Relaxed structures: P63/mmc Sr(10-11) on R-3 Y6WO12(11-20)

3 cells of Sr(10-11) on 2 of Y6WO12(11-20), with [2-1-1-3] along [1-102]; the film is strained by +2.4% and −0.6% in the plane and −0.7% along its normal. The learned potential PET-MAD placed the film on the substrate, for up to three pairs of terminations. DFT then relaxed up to 6 Å on each side of the interface, with the rest of the substrate held and the rest of the film rigid, and the same atoms of each slab alone.

The interface (O96Sr24W8Y48), relaxed in r2SCAN+rVV10:
176
Lattice="-1.9337 8.139 0 -12.837 0 0 0 0 43.2" pbc="T T F"
Y -8.779 0.94 6.517
Y -2.36 0.94 6.517
O -11.595 7.071 6.511
O -5.177 7.071 6.511
O -7.775 2.821 7.235
O -1.357 2.821 7.235
O -10.625 1.474 7.258
O -4.207 1.474 7.258
Y -13.566 7.634 7.4
Y -7.148 7.634 7.4
O -7.973 5.542 7.527
O -1.555 5.542 7.527
O -9.322 8.029 7.694
O -2.904 8.029 7.694
Y -10.257 5.819 7.801
Y -3.839 5.819 7.801
O -12.002 4.333 8.162
O -5.584 4.333 8.162
W -13.779 4.03 8.54
W -7.361 4.03 8.54
O -9.325 3.974 9.114
O -2.906 3.974 9.114
Y -10.877 2.304 9.341
Y -4.458 2.304 9.341
O -11.703 0.105 9.424
O -5.284 0.105 9.424
O -13.204 2.58 9.741
O -6.786 2.58 9.741
O -10.575 6.584 9.747
O -4.156 6.584 9.747
Y -7.395 0.359 10.062
Y -0.976 0.359 10.062
O -13.669 5.128 10.24
O -7.251 5.128 10.24
O -9.406 0.95 10.574
O -2.988 0.95 10.574
Y -12.516 7.112 10.892
Y -6.097 7.112 10.892
Y -9.586 5.057 11.139
Y -3.167 5.057 11.139
O -10.798 3.118 11.414
O -4.38 3.118 11.414
O -8.57 7.066 11.845
O -2.151 7.066 11.845
Y -12.812 3.763 11.993
Y -6.393 3.763 11.993
O -11.56 5.663 12.198
O -5.142 5.663 12.198
O -6.981 1.503 12.359
O -0.562 1.503 12.359
Y -9.358 1.859 12.61
Y -2.939 1.859 12.61
O -8.497 3.975 12.663
O -2.079 3.975 12.663
O -10.979 0.17 12.926
O -4.561 0.17 12.926
W -6.419 0 13.44
W 0 0 13.44
O -10.21 7.97 13.954
O -3.792 7.97 13.954
O -12.692 4.164 14.217
O -6.274 4.164 14.217
Y -11.831 6.28 14.27
Y -5.413 6.28 14.27
O -14.208 6.636 14.522
O -7.79 6.636 14.522
O -9.629 2.477 14.682
O -3.211 2.477 14.682
Y -8.377 4.377 14.887
Y -1.959 4.377 14.887
O -12.62 1.073 15.036
O -6.201 1.073 15.036
O -10.381 5.013 15.46
O -3.963 5.013 15.46
Y -11.553 3.069 15.717
Y -5.134 3.069 15.717
Y -8.67 1.001 16.032
Y -2.251 1.001 16.032
O -11.775 7.196 16.289
O -5.356 7.196 16.289
O -7.603 2.996 16.713
O -1.184 2.996 16.713
Y -13.779 7.832 16.862
Y -7.36 7.832 16.862
O -10.593 1.593 17.067
O -4.175 1.593 17.067
O -7.947 5.573 17.227
O -1.529 5.573 17.227
Y -10.325 5.929 17.479
Y -3.906 5.929 17.479
O -9.464 8.044 17.532
O -3.045 8.044 17.532
O -11.946 4.239 17.795
O -5.527 4.239 17.795
W -7.385 4.069 18.309
W -0.967 4.069 18.309
O -9.243 3.9 18.823
O -2.825 3.9 18.823
O -11.725 0.095 19.086
O -5.307 0.095 19.086
Y -10.864 2.21 19.139
Y -4.446 2.21 19.139
O -13.242 2.566 19.39
O -6.823 2.566 19.39
O -10.596 6.546 19.551
O -4.177 6.546 19.551
Y -7.411 0.307 19.756
Y -0.992 0.307 19.756
O -13.586 5.143 19.904
O -7.168 5.143 19.904
O -9.423 0.94 20.349
O -2.995 0.946 20.359
Y -12.542 7.138 20.589
Y -6.121 7.142 20.586
Y -9.627 5.078 20.852
Y -3.202 5.083 20.858
O -10.818 3.11 21.185
O -4.387 3.113 21.184
O -8.525 7.059 21.551
O -2.101 7.064 21.572
Y -12.825 3.743 21.688
Y -6.403 3.743 21.661
O -11.556 5.642 21.966
O -5.126 5.655 21.953
O -7.014 1.497 22.066
O -0.58 1.508 22.128
O -8.516 3.948 22.345
Y -9.368 1.818 22.366
Y -2.951 1.822 22.381
O -2.104 3.962 22.375
O -10.915 0.102 22.689
O -4.504 0.12 22.679
W -12.827 0.022 23.208
W -6.429 0.027 23.177
O -10.156 7.886 23.732
O -3.724 7.889 23.754
O -6.319 4.178 23.906
Y -5.435 6.347 23.94
O -12.755 4.161 23.962
Y -11.846 6.326 23.957
O -7.721 6.663 24.332
Y -8.468 4.538 24.424
O -14.125 6.638 24.376
O -9.582 2.531 24.496
O -3.171 2.529 24.522
Y -2.089 4.537 24.461
O -6.141 1.183 24.738
O -12.499 1.118 24.803
Y -11.515 3.078 25.29
Y -5.122 3.096 25.273
O -10.453 5.132 25.264
O -4.079 5.147 25.293
Sr -8.407 1.142 25.937
Sr -1.901 1.164 25.942
Sr -7.359 7.815 26.598
Sr -13.811 7.524 26.73
Sr -10.147 5.451 27.587
Sr -4.454 5.549 27.616
Sr -7.347 2.897 29.406
Sr -12.053 2.799 29.569
Sr -3.262 2.441 29.662
Sr -11.607 7.539 30.405
Sr -7.356 7.117 30.483
Sr -2.938 7.218 30.587
Sr -13.83 4.659 33.009
Sr -9.551 4.659 33.009
Sr -5.272 4.659 33.009
Sr -11.758 0.869 33.505
Sr -7.479 0.869 33.505
Sr -3.2 0.869 33.505
Sr -11.658 6.499 36.233
Sr -7.379 6.499 36.233
Sr -3.1 6.499 36.233
Sr -9.569 2.703 36.675
Sr -5.29 2.703 36.675
Sr -1.011 2.703 36.675

The strained slab of P63/mmc Sr(10-11) alone (Sr24), relaxed in r2SCAN+rVV10:
24
Lattice="-1.9337 8.139 0 -12.837 0 0 0 0 24" pbc="T T F"
Sr -9.639 0.941 6.943
Sr -5.36 0.941 6.943
Sr -1.081 0.941 6.943
Sr -13.761 5.281 7.381
Sr -9.482 5.281 7.381
Sr -5.203 5.281 7.381
Sr -11.729 2.781 10.118
Sr -7.45 2.781 10.118
Sr -3.171 2.781 10.118
Sr -11.582 7.117 10.603
Sr -7.303 7.117 10.603
Sr -3.024 7.117 10.603
Sr -13.818 4.588 13.391
Sr -9.539 4.588 13.391
Sr -5.26 4.588 13.391
Sr -11.746 0.798 13.887
Sr -7.467 0.798 13.887
Sr -3.188 0.798 13.887
Sr -11.646 6.428 16.615
Sr -7.367 6.428 16.615
Sr -3.088 6.428 16.615
Sr -9.556 2.632 17.057
Sr -5.278 2.632 17.057
Sr -0.999 2.632 17.057
